Relaxed structures: Fd-3m Gd2Ti2O7(110) on Pm-3m BaSnO3(110)

1 cell of Gd2Ti2O7(110) on 3 of BaSnO3(110), with [1-10] along [1-11]; the film is strained by −0.3% and −0.3% in the plane and +0.4% along its normal. The learned potential PET-MAD placed the film on the substrate, for up to three pairs of terminations. DFT then relaxed up to 6 Å on each side of the interface, with the rest of the substrate held and the rest of the film rigid, and the same atoms of each slab alone.

The interface (21 Ba, 24 Gd, 147 O, 21 Sn and 24 Ti atoms), relaxed in r2SCAN+rVV10:
237
Lattice="4.1233 5.8312 0 -8.2465 5.8312 0 0 0 56" pbc="T T F"
O -6.184 4.471 6.708
O -2.061 4.47 6.708
O 2.063 4.471 6.708
Ba -4.122 5.684 7.716
Ba 0.001 5.684 7.716
Ba -4.122 11.515 7.716
O 0.001 2.621 7.86
O -4.122 8.452 7.86
O 0.001 8.452 7.86
Sn -2.06 2.974 7.957
Sn 2.063 2.974 7.957
Sn -2.06 8.805 7.957
O -6.185 7.136 9.155
O -2.061 7.136 9.155
O 2.062 7.136 9.155
O -2.065 4.23 9.528
O 2.058 4.23 9.528
O -2.065 10.061 9.528
O -0.001 0.017 10.787
Ba -0.002 2.889 10.838
Sn -6.185 5.826 10.791
O -4.124 5.848 10.787
Sn -2.062 5.826 10.791
O -0.001 5.848 10.787
Sn 2.061 5.826 10.791
Ba -4.126 8.72 10.838
Ba -0.003 8.72 10.838
O -2.062 1.458 12.26
O -6.185 4.373 12.26
O -2.062 4.373 12.26
O 2.062 4.373 12.26
O -6.185 7.289 12.26
O -2.062 7.289 12.26
Ba 0 0 13.718
O -4.123 2.916 13.718
Sn -2.062 2.916 13.718
O 0 2.916 13.718
Sn 2.062 2.916 13.718
Ba -4.123 5.831 13.718
Ba 0 5.831 13.718
O -4.123 8.747 13.718
Sn -2.062 8.747 13.718
O -2.062 1.458 15.176
O -6.185 4.373 15.176
O -2.062 4.373 15.176
O 2.062 4.373 15.176
O -6.185 7.289 15.176
O -2.062 7.289 15.176
O 0 0 16.633
Ba -4.123 2.916 16.633
Ba 0 2.916 16.633
Sn -6.185 5.831 16.633
O -4.123 5.831 16.633
Sn -2.062 5.831 16.633
O 0 5.831 16.633
Sn 2.062 5.831 16.633
Ba -4.123 8.747 16.633
O -2.062 1.458 18.091
O -6.185 4.373 18.091
O -2.062 4.373 18.091
O 2.062 4.373 18.091
O -6.185 7.289 18.091
O -2.062 7.289 18.091
Ba 0 0 19.549
O -4.123 2.916 19.549
Sn -2.062 2.916 19.549
O 0 2.916 19.549
Sn 2.062 2.916 19.549
Ba -4.123 5.831 19.549
Ba 0 5.831 19.549
O -4.123 8.747 19.549
Sn -2.062 8.747 19.549
O -2.062 1.458 21.007
O -6.185 4.373 21.007
O -2.062 4.373 21.007
O 2.062 4.373 21.007
O -6.185 7.289 21.007
O -2.062 7.289 21.007
Ba -0.005 2.875 22.447
O -8.233 5.839 22.354
O 0.001 5.851 22.419
Ba -4.125 8.749 22.407
Ba 0.012 8.73 22.445
Sn -6.209 5.837 22.491
Sn -2.075 5.807 22.473
Sn 2.103 5.841 22.453
O -4.135 5.859 22.486
O -2.083 4.212 23.781
O 2.094 4.301 23.771
O -2.032 10.098 23.784
O 2.097 7.203 24.005
O -6.232 7.156 24.121
O -2.058 7.176 24.066
Ba 0.102 5.736 25.185
O 0.083 2.834 25.316
Sn 2.081 3.034 25.302
O -4.183 8.514 25.335
Sn -2.172 8.79 25.291
Sn -1.972 2.89 25.397
Ba -4.244 5.738 25.45
O -0.039 8.572 25.508
Ba -0.007 0.041 26.202
O -2.026 4.684 26.361
O 2.091 4.41 26.744
O -2.048 10.111 26.715
O -1.947 1.926 27.159
O -0.225 6.085 27.615
Gd -0.182 8.378 27.837
O -2.451 7.344 27.874
Ti -1.966 5.51 27.98
O -3.826 4.841 28.233
Gd 1.369 5.133 28.835
O 1.025 3.042 29.341
O 3.564 5.762 29.279
Gd -1.015 2.283 29.515
O -1.421 4.61 29.485
O -4.683 7.072 29.513
O 0.997 7.385 29.53
O -1.495 9.196 29.546
Ti -3.051 8.025 29.646
Ti -4.952 5.165 29.711
O -3.927 9.15 30.848
O -6.37 5.689 30.911
O -2.201 7.047 30.891
Ti -4.165 11.122 31.027
O -3.907 4.683 31.074
Gd -6.141 8.151 31.073
Ti -1.931 5.087 31.404
Gd 0.103 7.925 31.377
O -0.184 1.295 31.546
O 2.305 4.783 31.547
O -1.843 3.24 31.641
O -0.221 5.621 31.751
O -5.152 7.399 32.998
Ti -0.943 2.234 33.105
O 0.697 3.255 33.056
Ti 1.138 5.132 33.059
Gd -5.225 5.192 33.073
O -2.659 5.652 33.072
O 1.489 7.073 33.085
Gd -3.099 8.16 33.139
O -1.012 8.816 33.081
O -3.447 10.551 33.069
O -0.128 1.256 34.525
O -1.816 3.249 34.521
O 2.31 4.71 34.521
O -0.129 5.625 34.522
Ti -2.002 5.168 34.854
Gd -6.125 8.082 34.856
Gd 0.061 8.082 34.855
Ti -4.066 11 34.857
O -3.875 4.71 35.189
O -6.316 5.624 35.192
O -2.187 7.087 35.188
O -3.878 9.081 35.19
Gd -0.973 2.252 36.653
O 1.094 2.977 36.653
O -1.335 4.705 36.653
Ti -5.093 5.167 36.653
Gd 1.089 5.167 36.653
O 3.513 5.631 36.653
O -4.725 7.09 36.651
O 1.087 7.358 36.654
Ti -3.032 8.083 36.653
O -1.337 9.074 36.654
O -3.875 4.71 38.116
O -6.313 5.625 38.117
O -2.189 7.087 38.12
O -3.878 9.081 38.116
Gd -6.124 8.082 38.449
Ti -4.063 10.999 38.449
Ti -2.004 5.168 38.452
Gd 0.059 8.082 38.451
O -0.125 1.256 38.783
O -1.816 3.25 38.785
O 2.309 4.71 38.784
O -0.131 5.624 38.787
Ti -0.97 2.252 40.248
O 0.724 3.242 40.249
Gd -5.096 5.167 40.248
Ti 1.091 5.167 40.248
O -2.672 5.631 40.248
O 1.46 7.09 40.246
O -5.098 7.358 40.248
Gd -3.034 8.084 40.248
O -0.967 8.808 40.248
O -3.397 10.536 40.248
O -0.128 1.256 41.714
O -1.816 3.249 41.711
O 2.31 4.71 41.711
O -0.129 5.625 41.712
Ti -2.002 5.168 42.044
Gd -6.125 8.082 42.046
Gd 0.061 8.082 42.044
Ti -4.066 11 42.046
O -3.875 4.71 42.379
O -6.316 5.624 42.382
O -2.187 7.087 42.378
O -3.878 9.081 42.38
Gd -1.061 2.392 43.837
O 1.041 3.015 43.781
O -1.355 4.713 43.834
Ti -5.037 5.119 43.813
Gd 0.941 5.205 43.829
O 3.472 5.669 43.839
O -4.736 7.101 43.797
Ti -2.965 8.046 43.813
O -1.391 9.109 43.785
O 1.027 7.398 43.9
O -6.346 5.642 45.247
O -3.897 9.106 45.246
O -3.905 4.741 45.294
O -2.242 7.1 45.291
Gd -6.023 8.01 45.4
Ti -4.02 10.969 45.441
O -0.065 1.341 45.9
O 2.249 4.62 45.9
Ti -2.115 5.246 45.927
Gd 0.111 8.05 45.898
O -1.883 3.31 46.089
O -0.215 5.681 46.098
Ti -0.896 2.093 47.335
Ti 1.262 5.156 47.333
O -3.448 10.564 47.299
Gd -5.188 5.216 47.396
O 1.539 7.042 47.425
O -5.315 7.507 47.355
Gd -3.112 8.154 47.393
O -1.106 8.905 47.42
O -2.917 5.815 47.486
O 0.376 3.489 47.722
O -0.183 1.241 48.83
O 2.304 4.767 48.83
Gd -6.331 8.239 49.042
Ti -3.891 10.877 49.014
O -6.31 5.744 49.367
O -3.989 9.033 49.363

The strained slab of Fd-3m Gd2Ti2O7(110) alone (24 Gd, 84 O and 24 Ti atoms), relaxed in r2SCAN+rVV10:
132
Lattice="4.1233 5.8312 0 -8.2465 5.8312 0 0 0 35.84" pbc="T T F"
O -1.917 3.23 6.937
O -0.144 5.737 6.937
Gd -0.178 8.257 7.229
Ti -1.836 5.054 7.309
O -3.887 4.774 7.518
O -2.255 7.08 7.518
O -1.659 9.303 8.655
Gd -1.037 2.317 8.914
O 0.992 3.054 8.856
Gd 1.01 5.213 8.915
O 3.298 5.797 8.875
O -4.641 7.038 8.948
O 0.87 7.514 8.92
O -1.38 4.731 9.031
Ti -4.907 5.153 9.024
Ti -2.953 7.917 9.024
O -6.368 5.653 10.286
O -3.911 9.127 10.286
O -3.894 4.622 10.441
O -2.114 7.139 10.44
Gd -6.083 8.058 10.471
Ti -4.158 11.069 10.452
Ti -1.934 5.124 10.896
Gd 0.182 8.001 10.918
O -0.14 1.262 11.069
O -1.801 3.255 11.09
O 2.303 4.717 11.067
O -0.129 5.622 11.089
Ti -0.891 2.205 12.549
Ti 1.164 5.113 12.549
Gd -5.235 5.2 12.51
O -2.668 5.644 12.518
O 1.486 7.078 12.549
O -5.151 7.397 12.453
Gd -3.107 8.209 12.509
O -3.422 10.548 12.53
O 0.68 3.274 12.569
O -0.996 8.833 12.556
O -0.112 1.249 13.994
O -1.801 3.242 13.99
O 2.325 4.702 13.99
O -0.113 5.617 13.991
Ti -1.986 5.16 14.323
Gd -6.11 8.075 14.325
Gd 0.077 8.075 14.324
Ti -4.05 10.992 14.326
O -3.86 4.703 14.658
O -6.3 5.617 14.661
O -2.171 7.08 14.657
O -3.862 9.074 14.659
Gd -0.957 2.245 16.122
O 1.11 2.969 16.122
O -1.32 4.698 16.122
Ti -5.078 5.159 16.122
Gd 1.105 5.159 16.122
O 3.528 5.624 16.122
O -4.709 7.082 16.12
O 1.102 7.351 16.122
Ti -3.016 8.076 16.122
O -1.322 9.066 16.123
O -3.86 4.702 17.584
O -6.298 5.617 17.586
O -2.174 7.08 17.588
O -3.862 9.073 17.585
Ti -1.988 5.161 17.921
Gd -6.108 8.075 17.918
Gd 0.075 8.075 17.92
Ti -4.048 10.992 17.918
O -0.11 1.249 18.252
O -1.801 3.243 18.254
O 2.325 4.703 18.253
O -0.115 5.617 18.256
Ti -0.955 2.245 19.717
O 0.74 3.235 19.718
Gd -5.08 5.159 19.717
Ti 1.107 5.159 19.717
O -2.656 5.624 19.716
O 1.476 7.082 19.715
O -5.083 7.351 19.717
Gd -3.019 8.076 19.717
O -0.952 8.801 19.716
O -3.381 10.529 19.717
O -0.112 1.249 21.183
O -1.801 3.242 21.18
O 2.325 4.702 21.179
O -0.113 5.617 21.181
Ti -1.986 5.16 21.512
Gd -6.11 8.075 21.515
Gd 0.077 8.075 21.513
Ti -4.05 10.992 21.515
O -3.86 4.703 21.848
O -2.171 7.08 21.847
O -3.862 9.074 21.849
O -6.3 5.617 21.85
Gd -1.046 2.384 23.306
O 1.057 3.008 23.25
O -1.339 4.706 23.303
Ti -5.021 5.112 23.282
Gd 0.956 5.198 23.298
O 3.487 5.662 23.308
O -4.72 7.093 23.266
Ti -2.95 8.039 23.282
O -1.376 9.101 23.254
O 1.042 7.391 23.369
O -6.331 5.635 24.715
O -3.882 9.099 24.715
O -3.889 4.734 24.763
O -2.226 7.093 24.76
Gd -6.007 8.002 24.869
Ti -4.005 10.962 24.91
O -0.05 1.334 25.369
O 2.265 4.612 25.369
Ti -2.1 5.239 25.396
Gd 0.127 8.042 25.367
O -1.867 3.303 25.558
O -0.2 5.674 25.567
Ti -0.881 2.086 26.804
Ti 1.278 5.149 26.802
O -5.299 7.5 26.824
O -3.433 10.557 26.768
Gd -5.173 5.209 26.865
O 1.554 7.035 26.894
Gd -3.096 8.146 26.862
O -1.091 8.897 26.889
O -2.901 5.808 26.955
O 0.391 3.481 27.191
O -0.168 1.234 28.299
O 2.319 4.76 28.299
Gd -6.316 8.232 28.511
Ti -3.876 10.87 28.483
O -6.294 5.737 28.836
O -3.974 9.026 28.832
